Relaxed point defects in MgAl2O4 (P3m1)

Each is one defect in a periodic cell, named by the atoms that it adds and removes. Nearby atoms may have rearranged, and its site needn't be the most stable one. Unless it was free, the lattice is the bulk crystal's, which may come from another functional.

O in place of one Al atom (Al35Mg18O73, charge -1), loosely relaxed in r2SCAN:
126
Lattice="8.5657 4.9454 0 0 9.8908 0 0 0 14.067" pbc="T T T"
Al 1.454 2.448 0.023
Al 0.016 4.994 0.01
Al 5.724 4.955 0.018
Al 1.436 7.443 0.026
Al 7.137 7.4 0.017
Al 2.838 9.869 0.026
Al 4.248 12.325 0.01
Al 7.173 12.351 0.023
O 0.005 6.597 1.024
O 5.728 6.582 1.012
O 2.856 11.531 1.023
O 0.007 1.981 1.147
O 2.93 6.625 1.145
O 1.742 8.883 1.102
O 4.291 8.986 1.145
O 4.314 4.041 1.163
O 1.36 4.127 1.162
O 7.222 9.079 1.161
O 5.671 11.594 1.164
O 6.855 13.839 1.153
Al 2.861 4.94 1.763
Al 5.717 9.886 1.763
O 8.088 5.207 2.124
Al 5.656 3.271 2.408
Al 2.867 8.231 2.365
Al 8.558 8.295 2.405
Mg 2.786 1.614 2.986
Mg 5.76 6.562 2.974
Mg 8.557 11.608 2.987
O 8.487 4.974 3.446
O 2.844 4.937 3.537
O 4.136 7.499 3.54
O 5.708 9.899 3.538
O 4.403 2.547 3.556
O 1.229 2.598 3.563
O 5.66 4.729 3.566
O 1.624 7.504 3.553
O 7.298 7.562 3.567
O 2.874 9.67 3.552
O 8.558 9.742 3.556
O 6.926 12.464 3.563
Al 1.407 4.146 4.698
Al 4.249 4.104 4.698
Al 7.036 4.1 4.726
Al 2.871 6.59 4.683
Al 8.528 6.686 4.728
Al 1.5 9.019 4.692
Al 4.289 9.048 4.685
Al 7.132 9.099 4.698
Al 5.675 11.539 4.699
O 1.284 0.751 5.562
O 7.232 5.71 5.624
O 8.552 13.341 5.564
O 5.669 3.284 5.698
O 2.823 3.424 5.655
O 1.538 5.723 5.651
O 4.163 5.693 5.653
O 2.871 8.228 5.686
O 8.552 8.279 5.698
O 5.714 8.379 5.653
O 4.375 10.636 5.651
O 7.008 10.673 5.656
Mg 2.831 1.638 6.43
Mg 5.692 6.601 6.444
Mg 8.559 11.559 6.431
Mg 8.559 4.946 7.028
Mg 2.846 4.946 7.057
Mg 5.702 9.892 7.057
Mg 5.696 3.289 7.689
Mg 2.865 8.234 7.678
Mg 8.563 8.254 7.689
O 0.006 1.519 8.375
O 1.535 4.184 8.407
O 4.169 4.181 8.404
O 2.861 6.468 8.405
O 0 6.595 8.414
O 5.717 6.587 8.419
O 1.317 9.128 8.367
O 4.393 9.121 8.405
O 7.029 9.131 8.404
O 5.707 11.411 8.407
O 2.853 11.535 8.413
O 7.25 14.068 8.375
Al 2.853 3.304 9.413
Al 1.44 5.765 9.41
Al 4.28 5.758 9.411
Al 7.155 5.757 9.399
Al 5.718 8.248 9.411
Al 0.003 8.252 9.399
Al 1.42 10.705 9.399
Al 4.29 10.703 9.411
Al 7.128 10.71 9.412
O 2.859 4.944 10.427
O 0.006 9.886 10.415
O 5.712 9.885 10.426
O 1.592 2.37 10.558
O 0.004 5.142 10.565
O 5.726 5.123 10.556
O 1.265 7.327 10.55
O 4.47 7.308 10.56
O 6.991 7.313 10.555
O 2.851 10.073 10.551
O 4.114 12.259 10.566
O 7.307 12.27 10.558
Mg 0.007 3.301 11.138
Mg 2.874 8.229 11.117
Mg 5.709 13.177 11.14
Al 0.008 6.605 11.732
Al 5.737 6.577 11.727
Al 2.849 11.523 11.732
Mg 2.862 4.947 12.325
Mg 0.015 9.881 12.341
Mg 5.712 9.882 12.325
O 2.852 3.118 13.013
O 4.464 5.83 13.003
O 7.007 5.844 13.02
O 1.289 5.873 13.013
O 0.003 8.063 13.011
O 5.748 8.054 13.002
O 1.585 10.8 13.01
O 4.124 10.783 13.014
O 7.29 10.806 13.013
O 2.928 8.198 13.112
O 0.014 3.329 13.167
O 5.692 13.16 13.17
Al 4.333 7.389 14.062

O in place of one Al atom (Al35Mg18O73, charge -3), loosely relaxed in r2SCAN:
126
Lattice="8.5657 4.9454 0 0 9.8908 0 0 0 14.067" pbc="T T T"
Al 1.408 2.441 0.041
Al 5.757 4.923 0.025
Al 0.012 5.005 0.009
Al 1.451 7.436 0.018
Al 7.181 7.388 0.025
Al 2.851 9.862 0.018
Al 4.238 12.323 0.009
Al 7.155 12.396 0.042
O 0.017 6.615 1.003
O 5.75 6.571 0.993
O 2.846 11.514 1.003
O 0.001 2.013 1.116
O 6.822 3.938 1.116
O 4.279 4.023 1.136
O 1.366 4.16 1.141
O 2.97 6.602 1.126
O 1.817 8.841 1.075
O 4.334 8.963 1.126
O 7.222 9.118 1.136
O 5.646 11.572 1.141
Al 2.862 4.931 1.775
Al 5.727 9.892 1.775
Al 5.661 3.291 2.381
Al 2.945 8.191 2.365
Al 8.546 8.288 2.382
Mg 5.886 6.492 2.951
Mg 0.012 6.795 2.966
Mg 2.69 11.429 2.966
O 0.574 9.552 3.101
O 0.006 4.858 3.536
O 2.831 4.908 3.55
O 1.738 7.41 3.537
O 4.23 7.449 3.545
O 3.016 9.627 3.537
O 5.731 9.93 3.549
O 4.362 12.402 3.536
O 1.206 2.624 3.565
O 5.535 4.71 3.569
O 7.955 5.297 3.576
O 7.253 7.687 3.569
O 6.895 12.479 3.566
Al 1.489 9.03 4.611
Al 4.213 4.075 4.682
Al 1.39 4.159 4.674
Al 7.024 4.159 4.71
Al 2.905 6.576 4.679
Al 8.476 6.673 4.709
Al 4.323 9.032 4.679
Al 7.143 9.149 4.682
Al 5.659 11.552 4.674
O 1.281 0.762 5.559
O 8.546 13.346 5.56
O 5.649 3.286 5.689
O 2.8 3.422 5.669
O 1.543 5.723 5.667
O 4.147 5.674 5.683
O 2.881 8.227 5.675
O 8.544 8.3 5.689
O 5.725 8.407 5.683
O 4.381 10.639 5.667
O 7.003 10.7 5.669
O 7.177 5.747 5.764
Mg 2.818 1.628 6.4
Mg 8.564 11.581 6.4
Mg 5.644 6.632 6.455
Mg 2.833 4.94 7.049
Mg 8.558 4.95 7.002
Mg 5.704 9.912 7.049
Mg 5.693 3.302 7.662
Mg 2.859 8.24 7.651
Mg 8.553 8.255 7.662
O 0.006 1.526 8.382
O 2.848 1.646 8.403
O 1.524 4.187 8.413
O 4.164 4.182 8.41
O 2.857 6.474 8.409
O 5.702 6.598 8.428
O 1.316 9.131 8.365
O 4.388 9.125 8.409
O 7.026 9.139 8.41
O 5.702 11.423 8.414
O 8.564 11.547 8.403
O 7.247 14.068 8.382
Al 1.414 0.818 9.392
Al 2.845 3.305 9.409
Al 1.434 5.772 9.409
Al 4.276 5.761 9.415
Al 7.152 5.762 9.389
Al 5.714 8.253 9.415
Al 4.284 10.708 9.409
Al 7.126 10.719 9.41
Al 8.564 13.203 9.392
O 2.853 4.947 10.435
O 0.005 9.888 10.413
O 5.708 9.892 10.435
O 1.587 2.371 10.547
O 5.723 5.125 10.542
O 1.262 7.334 10.54
O 6.99 7.317 10.542
O 2.845 10.076 10.54
O 7.305 12.277 10.547
O 4.099 2.369 10.555
O 4.47 7.31 10.56
O 8.564 10.101 10.555
Mg 0.005 3.313 11.131
Mg 2.874 8.231 11.112
Mg 5.699 13.175 11.13
Al 0.003 6.617 11.741
Al 5.745 6.574 11.734
Al 2.837 11.525 11.741
Mg 2.868 4.938 12.348
Mg 0.016 9.882 12.347
Mg 5.723 9.883 12.348
O 2.83 3.103 13
O 4.482 5.819 12.988
O 7.01 5.843 12.984
O 1.295 5.884 12.993
O 5.768 8.045 12.988
O 0.014 8.07 12.992
O 1.585 10.788 12.993
O 4.117 10.773 12.993
O 7.293 10.834 13
O 0.013 3.37 13.114
O 2.957 8.184 13.083
O 5.654 13.14 13.113
Al 4.36 7.373 14.059

O in place of one Al atom (Al35Mg18O73, charge -5), loosely relaxed in r2SCAN:
126
Lattice="8.5657 4.9454 0 0 9.8908 0 0 0 14.067" pbc="T T T"
Al 4.233 2.465 0.04
Al 5.735 4.918 0.013
Al 7.128 7.384 0.031
Al 7.149 12.37 0.025
Al 1.381 2.455 0.069
Al 2.839 9.854 0.068
O 2.901 6.27 0.435
O 2.836 1.64 1.034
O -0.001 6.564 0.959
O 5.662 6.574 0.981
O 4.328 4.038 1.112
O 1.291 4.099 1.104
O 8.514 6.907 1.1
O 1.762 8.751 1.099
O 4.269 8.983 1.103
O 7.156 9.073 1.122
O 5.67 11.573 1.127
O 6.876 13.836 1.069
Al 2.805 4.971 1.758
Al 5.68 9.888 1.773
Al 8.502 8.202 2.385
Al 5.798 13.2 2.386
Al 2.677 8.304 2.578
O 2.455 6.384 2.721
Mg 0.215 6.667 2.94
Mg 2.813 1.868 3.009
Mg 5.633 6.611 2.971
O 2.86 4.185 3.399
O 5.666 4.761 3.533
O 8.552 9.713 3.504
O 4.594 12.359 3.526
O 1.094 2.501 3.599
O 7.182 7.593 3.566
O 4.148 7.746 3.617
O 2.848 9.885 3.62
O 5.746 9.949 3.551
O 7.066 12.487 3.571
O 8.472 5.071 3.831
O 1.393 7.888 3.853
Al 1.428 4.06 4.612
Al 4.248 4.066 4.607
Al 2.753 6.784 4.611
Al 7.156 4.196 4.703
Al 8.434 6.631 4.718
Al 7.128 9.121 4.667
Al 4.248 9.199 4.722
Al 5.787 11.594 4.669
Al 1.317 9.329 4.798
O 1.533 5.717 5.533
O 4.074 5.75 5.491
O 5.691 3.349 5.665
O 2.846 3.432 5.722
O 8.517 8.315 5.678
O 5.69 8.473 5.692
O 7.044 10.696 5.672
O 4.433 10.751 5.699
O 1.259 0.913 5.849
O 7.133 5.803 5.787
O 2.871 8.373 5.765
O 8.485 13.426 5.871
Mg 0.031 6.652 6.378
Mg 5.561 6.679 6.387
Mg 2.877 1.691 6.49
Mg 2.83 4.985 6.98
Mg 5.709 9.954 7.043
Mg 8.493 5.046 7.111
Mg 5.718 3.359 7.629
Mg 8.543 8.277 7.635
Mg 2.817 8.316 7.689
O 1.519 4.226 8.396
O 4.159 4.232 8.389
O 7.221 4.235 8.448
O 2.835 6.509 8.377
O 5.673 6.65 8.395
O 4.365 9.191 8.418
O 7.007 9.174 8.392
O 5.691 11.477 8.407
O 8.552 11.583 8.392
O 2.843 1.7 8.463
O 8.547 6.54 8.467
O 1.301 9.194 8.458
Al 2.841 3.361 9.429
Al 1.413 5.801 9.401
Al 4.259 5.805 9.404
Al 7.13 5.812 9.419
Al 5.69 8.296 9.395
Al 4.276 10.767 9.43
Al 7.112 10.755 9.386
Al 8.545 13.245 9.418
Al 1.398 0.873 9.455
O 5.692 9.934 10.426
O 2.841 4.995 10.452
O 8.552 4.988 10.474
O 5.722 5.172 10.5
O 1.233 7.352 10.527
O 4.448 7.358 10.528
O 6.963 7.372 10.534
O 8.517 10.116 10.496
O 7.277 12.307 10.536
O 1.581 2.423 10.582
O 4.099 2.422 10.573
O 2.843 10.131 10.573
Mg 5.689 3.348 11.143
Mg 2.841 8.272 11.086
Mg 8.553 8.297 11.143
Al 5.754 6.6 11.715
Al 8.509 11.553 11.715
Al 2.833 1.682 11.785
Mg 5.657 9.891 12.347
Mg 0.021 9.883 12.41
Mg 2.855 5.026 12.472
O 1.137 5.816 12.848
O 4.587 5.788 12.839
O 1.577 0.917 13.031
O 2.813 3.134 13.018
O 7.023 5.865 12.986
O 0 8.049 12.97
O 5.725 8.054 12.967
O 2.914 8.27 13.03
O 4.096 10.814 13.013
O 7.221 10.823 12.973
O 8.515 8.284 13.103
O 5.663 13.134 13.102
Al 1.46 7.338 14.024
Al 4.29 7.339 13.983
Al 8.523 9.913 14.047

O in place of one Al atom (Al35Mg18O73, charge -2, atomic moments summing to 0.9 μB), loosely relaxed in r2SCAN:
126
Lattice="8.5657 4.9454 0 0 9.8908 0 0 0 14.067" pbc="T T T"
Al 1.416 2.46 0.012
Al 5.731 4.932 0.01
Al 0.004 5 0.001
Al 1.42 7.448 0.023
Al 7.157 7.403 0.01
Al 2.823 9.879 0.023
Al 4.234 12.328 0.001
Al 7.141 12.376 0.012
O 2.842 1.644 1.008
O 5.726 6.582 0.997
O 8.56 11.549 1.007
O 0.009 2.031 1.085
O 4.287 4.04 1.15
O 1.36 4.16 1.148
O 2.924 6.634 1.143
O 1.742 8.882 1.097
O 4.28 8.983 1.143
O 7.208 9.1 1.15
O 5.641 11.574 1.148
O 6.808 13.809 1.085
Al 2.857 4.946 1.754
Al 5.707 9.884 1.754
O 8.181 5.164 2.357
Al 2.862 8.234 2.367
Al 8.565 8.255 2.38
Al 5.696 13.178 2.38
Mg 5.799 6.539 2.949
Mg 2.799 1.615 2.966
Mg 8.563 11.6 2.966
O 0.001 4.78 3.542
O 2.852 4.939 3.533
O 4.148 7.493 3.532
O 5.712 9.892 3.533
O 4.424 12.441 3.542
O 1.244 2.585 3.57
O 5.682 4.725 3.581
O 1.622 7.504 3.561
O 7.312 7.548 3.581
O 2.875 9.674 3.561
O 6.946 12.462 3.569
O 8.544 4.955 3.715
Al 1.415 4.134 4.682
Al 4.269 4.102 4.685
Al 2.876 6.589 4.675
Al 1.481 9.033 4.712
Al 4.294 9.046 4.675
Al 7.145 9.084 4.685
Al 5.691 11.539 4.682
Al 7.077 4.101 4.751
Al 8.549 6.652 4.751
O 2.841 3.426 5.649
O 1.545 5.711 5.646
O 4.39 10.638 5.646
O 7.016 10.658 5.649
O -0.001 3.328 5.7
O 4.166 5.691 5.653
O 7.231 5.713 5.696
O 2.88 8.225 5.684
O 0 8.372 5.654
O 5.718 8.379 5.652
O 1.312 10.645 5.654
O 5.681 13.168 5.7
Mg 0 6.586 6.433
Mg 5.685 6.606 6.443
Mg 2.859 11.538 6.433
Mg 2.85 4.944 7.045
Mg 5.707 9.892 7.045
Mg 0 9.888 7.057
Mg 5.704 3.294 7.682
Mg 2.857 8.239 7.672
Mg 8.563 8.245 7.682
O 0.001 1.522 8.398
O 2.852 1.646 8.412
O 1.533 4.185 8.4
O 4.17 4.181 8.4
O 2.856 6.468 8.398
O 5.709 6.592 8.418
O 1.319 9.127 8.395
O 4.39 9.125 8.398
O 7.028 9.131 8.4
O 5.706 11.412 8.4
O 8.564 11.54 8.412
O 7.246 14.07 8.398
Al 2.85 3.304 9.408
Al 1.436 5.767 9.407
Al 4.275 5.762 9.408
Al 7.148 5.761 9.409
Al 5.712 8.249 9.408
Al 0 8.252 9.41
Al 1.416 10.707 9.41
Al 4.286 10.705 9.407
Al 7.128 10.712 9.408
O 2.854 4.945 10.422
O 0.001 9.888 10.429
O 5.708 9.889 10.422
O 1.588 2.375 10.548
O 5.714 5.129 10.547
O 1.264 7.327 10.546
O 6.978 7.319 10.547
O 2.851 10.075 10.547
O 7.301 12.27 10.548
O 0 5.147 10.55
O 4.458 7.314 10.552
O 4.106 12.259 10.551
Mg 0 3.308 11.123
Mg 2.865 8.234 11.127
Mg 5.699 13.179 11.124
Al 0.001 6.608 11.732
Al 5.725 6.583 11.73
Al 2.842 11.527 11.733
Mg 2.853 4.946 12.329
Mg 5.707 9.888 12.329
Mg 0.001 9.887 12.358
O 1.577 0.912 12.99
O 2.829 3.115 12.998
O 4.456 5.831 12.995
O 1.283 5.886 12.999
O 6.989 5.853 12.99
O 5.741 8.058 12.995
O 4.108 10.778 12.999
O 7.28 10.824 12.998
O 8.562 13.011 12.99
O 0.002 3.375 13.109
O 2.921 8.202 13.111
O 5.641 13.143 13.109
Al 4.332 7.387 14.063

O in place of one Al atom (Al35Mg18O73, charge -4, atomic moments summing to 0.9 μB), loosely relaxed in r2SCAN:
126
Lattice="8.5657 4.9454 0 0 9.8908 0 0 0 14.067" pbc="T T T"
Al 1.387 2.512 0.036
Al 4.234 2.518 0.002
Al 5.717 4.967 0.034
Al 7.132 7.433 0.017
Al 1.448 7.475 0.026
Al 2.826 9.95 0.013
Al 8.564 9.969 0.007
Al 7.16 12.424 0.028
O 2.845 1.715 0.999
O 0.014 6.628 1.001
O 5.692 6.631 0.996
O 2.925 6.672 0.985
O 6.856 3.983 1.083
O 4.304 4.118 1.064
O 1.327 4.158 1.079
O 8.528 6.951 1.073
O 1.714 8.967 1.059
O 4.255 9.073 1.133
O 7.172 9.115 1.13
O 5.677 11.618 1.124
Al 2.813 4.974 1.756
Al 5.7 9.936 1.775
Al 8.467 8.179 2.4
Al 2.792 8.453 2.405
Al 5.815 13.179 2.394
Mg 2.811 1.855 2.978
Mg 0.152 6.601 2.987
Mg 5.65 6.569 2.966
O 2.159 5.843 3.174
O 2.97 4.055 3.335
O 5.674 4.726 3.545
O 4.067 7.635 3.508
O 8.47 9.659 3.533
O 4.604 12.32 3.521
O 1.102 2.509 3.588
O 7.178 7.529 3.578
O 1.509 7.853 3.576
O 2.891 9.886 3.584
O 5.721 9.895 3.551
O 7.06 12.445 3.581
O 8.487 5.025 3.785
Al 4.292 4.036 4.649
Al 1.396 4.076 4.621
Al 7.178 4.156 4.688
Al 8.462 6.581 4.707
Al 2.745 6.762 4.65
Al 7.108 9.054 4.686
Al 4.246 9.151 4.676
Al 1.338 9.253 4.697
Al 5.777 11.546 4.685
O 4.077 5.723 5.488
O 1.503 5.713 5.61
O 5.71 3.306 5.676
O 2.84 3.429 5.691
O 2.836 8.329 5.689
O 8.509 8.261 5.687
O 5.649 8.406 5.668
O 7.027 10.639 5.681
O 4.42 10.699 5.688
O 1.279 0.843 5.788
O 7.154 5.732 5.774
O 8.552 13.349 5.781
Mg 5.588 6.615 6.398
Mg 8.556 11.552 6.431
Mg 2.864 1.67 6.453
Mg 2.816 4.972 6.983
Mg 5.696 9.914 7.047
Mg 8.521 4.987 7.084
Mg 5.714 3.333 7.645
Mg 8.539 8.256 7.643
Mg 2.815 8.307 7.654
O 2.842 1.687 8.43
O 1.51 4.22 8.382
O 4.159 4.229 8.361
O 7.221 4.214 8.447
O 2.836 6.508 8.355
O 8.541 6.511 8.446
O 5.677 6.634 8.401
O 1.301 9.174 8.445
O 4.364 9.171 8.41
O 7.013 9.16 8.409
O 5.698 11.454 8.406
O 8.547 11.574 8.42
Al 1.396 0.862 9.434
Al 2.839 3.349 9.388
Al 1.417 5.803 9.389
Al 4.256 5.805 9.383
Al 7.126 5.8 9.425
Al 5.688 8.286 9.405
Al 7.116 10.746 9.411
Al 4.275 10.755 9.415
Al 8.549 13.239 9.432
O 2.841 4.99 10.398
O 5.693 9.929 10.432
O 1.579 2.43 10.546
O 4.1 2.429 10.542
O 8.548 4.985 10.471
O 5.687 5.174 10.534
O 1.255 7.356 10.539
O 4.431 7.356 10.534
O 6.946 7.36 10.547
O 8.552 10.123 10.543
O 2.843 10.136 10.559
O 7.294 12.299 10.558
Mg 5.7 3.336 11.127
Mg 2.846 8.289 11.114
Mg 8.542 8.285 11.123
Al 2.833 1.704 11.743
Al 5.698 6.621 11.736
Al 8.563 11.581 11.743
Mg 2.849 4.994 12.325
Mg 5.698 9.937 12.349
Mg 8.56 4.985 12.409
O 1.571 0.976 12.985
O 2.819 3.166 12.972
O 1.268 5.916 12.963
O 4.456 5.88 12.95
O 6.966 5.894 12.982
O 0.008 8.097 12.986
O 5.716 8.101 12.986
O 4.108 10.85 12.99
O 7.281 10.86 12.994
O 5.662 3.292 13.095
O 2.919 8.291 13.073
O 8.531 8.346 13.092
Al 4.3 7.431 14.053

Mg in place of one O atom (Al36Mg19O71, charge +2), loosely relaxed in r2SCAN:
126
Lattice="8.5657 4.9454 0 0 9.8908 0 0 0 14.067" pbc="T T T"
Al 5.715 4.978 0.041
Al 1.403 7.401 0.038
Al 4.309 7.401 0.039
Al 7.109 7.407 0.041
Al 8.562 9.924 0.041
Al 7.168 12.352 0.041
O 2.856 1.648 0.87
O 0.002 6.598 1.073
O 5.71 6.598 1.074
O 0.03 1.745 1.197
O 1.365 4.055 1.193
O 4.346 4.055 1.193
O 7.049 4.073 1.201
O 2.856 6.711 1.192
O 7.229 9.018 1.201
O 1.519 9.054 1.193
O 4.193 9.053 1.193
O 5.681 11.635 1.197
Al 8.554 4.947 1.785
Al 2.855 4.973 1.773
Al 5.722 9.892 1.785
Al 0.044 3.283 2.431
Al 5.667 3.283 2.43
Al 2.855 8.297 2.424
Mg 2.855 11.526 2.666
Mg 0.002 6.611 3.057
Mg 5.709 6.611 3.057
O 2.855 5.006 3.539
O 0.006 0.016 3.565
O 1.366 2.517 3.608
O 4.345 2.517 3.608
O 0.031 4.741 3.56
O 5.68 4.741 3.559
O 7.348 7.513 3.562
O 1.604 7.577 3.564
O 4.106 7.577 3.565
O 2.856 9.818 3.606
O 5.705 9.907 3.566
O 6.928 12.459 3.562
Al 7.114 4.119 4.717
Al 1.409 4.213 4.734
Al 4.302 4.213 4.734
Al 2.855 6.64 4.718
Al 8.537 6.61 4.737
Al 1.404 9.049 4.723
Al 4.307 9.049 4.724
Al 7.163 9.064 4.718
Al 5.739 11.556 4.737
Mg 2.855 1.776 4.991
O 2.855 3.527 5.641
O 0.021 3.306 5.683
O 5.691 3.306 5.682
O 7.248 5.71 5.663
O 1.533 5.775 5.67
O 4.177 5.775 5.67
O 2.855 8.293 5.708
O 5.729 8.379 5.661
O 1.368 10.657 5.727
O 4.343 10.657 5.727
O 7.028 10.655 5.663
O 8.548 13.325 5.661
Mg 5.726 6.608 6.495
Mg 8.549 11.553 6.495
Mg 2.855 4.906 7.094
Mg 8.509 4.932 7.088
Mg 5.768 9.877 7.088
Mg 2.857 10.588 7.29
Mg 0.023 3.255 7.693
Mg 2.855 8.044 7.7
Mg 5.688 13.146 7.692
O 1.406 9.182 8.331
O 4.305 9.181 8.331
O 4.182 4.15 8.429
O 1.528 4.152 8.43
O 8.542 6.437 8.437
O 7.028 9.087 8.421
O 5.734 11.383 8.437
O 7.248 14.033 8.42
O 2.855 6.381 8.456
O 0.019 6.581 8.458
O 5.691 6.578 8.458
Al 2.854 3.276 9.41
Al 7.127 5.733 9.434
Al 5.717 8.215 9.432
Al 7.148 10.678 9.435
Al 8.559 13.161 9.431
Al 1.373 0.814 9.51
Al 1.438 5.714 9.454
Al 4.272 5.712 9.454
Al 4.337 10.705 9.511
O 0.005 9.837 10.428
O 5.705 9.836 10.429
O 2.855 4.903 10.453
O 1.586 2.355 10.578
O 5.713 5.119 10.604
O 1.265 7.312 10.583
O 4.446 7.311 10.584
O 6.976 7.295 10.6
O 2.855 10.063 10.592
O 8.562 10.065 10.603
O 4.124 12.246 10.578
O 7.3 12.24 10.6
Mg 8.561 8.23 11.148
Mg 5.715 13.175 11.148
Mg 2.855 8.224 11.157
Al 2.855 11.534 11.721
Al 0.002 6.587 11.751
Al 5.71 6.587 11.752
Mg 2.856 4.964 12.328
Mg 5.738 9.871 12.322
Mg 8.539 14.816 12.321
O 1.559 0.9 12.979
O 2.856 3.134 12.978
O 4.152 10.792 12.979
O 1.278 5.853 13.059
O 4.433 5.853 13.059
O 6.994 5.856 13.063
O 0.004 8.067 13.057
O 5.707 8.067 13.057
O 7.283 10.802 13.063
O 5.722 3.303 13.21
O 2.856 8.233 13.208
O 8.555 8.248 13.21
Al 1.442 2.464 14.012
Al 2.855 9.909 14.008
Al 4.27 12.354 14.012

Mg in place of one O atom (Al36Mg19O71, charge +4), loosely relaxed in r2SCAN:
126
Lattice="8.5657 4.9454 0 0 9.8908 0 0 0 14.067" pbc="T T T"
Al 7.155 12.339 0.05
Al 5.695 4.974 0.052
Al 1.39 7.395 0.055
Al 4.296 7.4 0.055
Al 7.1 7.4 0.057
Al 8.556 9.913 0.05
O 2.852 1.648 0.838
O 5.693 6.586 1.08
O 8.55 11.529 1.077
O 0.02 1.72 1.182
O 1.354 4.033 1.181
O 4.326 4.044 1.18
O 7.021 4.054 1.196
O 2.836 6.695 1.196
O 1.499 9.05 1.184
O 4.168 9.048 1.184
O 7.218 9 1.195
O 5.665 11.615 1.18
Al 8.526 4.923 1.792
Al 2.832 4.951 1.779
Al 5.705 9.867 1.778
Al 0.018 3.244 2.429
Al 2.819 8.28 2.43
Al 5.655 13.154 2.42
Mg 2.854 11.534 2.643
Mg 5.672 6.573 3.056
Mg 8.532 11.513 3.054
O 1.339 2.482 3.601
O 0.002 4.695 3.56
O 5.649 4.698 3.581
O 2.823 4.919 3.559
O 8.492 4.902 3.561
O 1.562 7.538 3.566
O 4.068 7.54 3.563
O 7.31 7.471 3.564
O 2.823 9.804 3.606
O 5.674 9.872 3.558
O 4.335 12.387 3.594
O 6.898 12.43 3.579
Al 1.372 4.115 4.723
Al 4.247 4.153 4.677
Al 8.45 6.544 4.74
Al 2.816 6.604 4.712
Al 1.327 8.987 4.743
Al 4.254 9.015 4.726
Al 7.131 9.023 4.708
Al 5.727 11.486 4.674
Al 7.077 13.974 4.729
Mg 2.692 11.441 4.958
O 2.851 3.349 5.706
O 7.164 5.65 5.7
O 1.512 5.677 5.663
O 4.125 5.693 5.662
O 2.812 8.241 5.691
O 8.545 8.201 5.689
O 5.677 8.354 5.662
O 1.207 10.585 5.668
O 6.999 10.61 5.659
O 4.332 10.678 5.714
O 8.476 13.268 5.7
O 5.594 13.113 5.758
Mg 5.657 6.589 6.468
Mg 8.538 11.494 6.464
Mg 4.062 12.221 6.949
Mg 0.031 0.02 7.103
Mg 2.81 4.992 7.067
Mg 5.74 9.817 7.064
Mg 0.038 3.291 7.684
Mg 2.865 8.281 7.686
Mg 5.937 3.428 7.762
O 4.084 3.897 8.252
O 5.506 11.461 8.29
O 2.901 6.479 8.423
O 7.06 9.158 8.42
O 8.563 11.564 8.446
O 0.057 1.545 8.481
O 1.556 4.202 8.46
O 7.351 4.253 8.498
O 5.715 6.592 8.454
O 1.364 9.177 8.482
O 4.411 9.156 8.458
Al 1.448 5.822 9.433
Al 5.774 8.251 9.441
Al 7.149 5.794 9.477
Al 4.291 5.92 9.493
Al 0.023 8.25 9.477
Al 7.234 10.683 9.458
Al 1.268 0.738 9.59
Al 2.852 3.504 9.573
Al 4.463 10.613 9.586
O 1.647 2.382 10.467
O 4.114 2.375 10.463
O 8.526 4.929 10.543
O 2.927 5.045 10.458
O 5.829 9.901 10.466
O 2.879 10.134 10.468
O 0.067 5.142 10.601
O 5.672 5.152 10.568
O 1.269 7.345 10.599
O 6.991 7.321 10.603
O 4.481 7.403 10.616
O 7.293 12.246 10.566
Mg 0.024 3.296 11.156
Mg 5.721 3.311 11.167
Mg 2.853 8.279 11.167
Al 2.872 1.663 11.708
Al 0.005 6.594 11.78
Al 5.716 6.608 11.79
Mg 8.523 4.924 12.424
Mg 2.853 5.006 12.367
Mg 5.76 9.861 12.371
O 1.577 0.911 12.922
O 2.855 3.141 12.922
O 4.145 10.794 12.921
O 1.27 5.853 13.065
O 4.432 5.864 13.056
O 6.969 5.858 13.065
O 5.703 8.067 13.072
O 7.291 10.801 13.055
O 8.557 13.001 13.064
O 5.709 3.299 13.194
O 2.843 8.235 13.198
O 8.553 8.238 13.195
Al 1.435 2.465 14
Al 4.266 2.463 13.999
Al 2.851 9.904 14.002
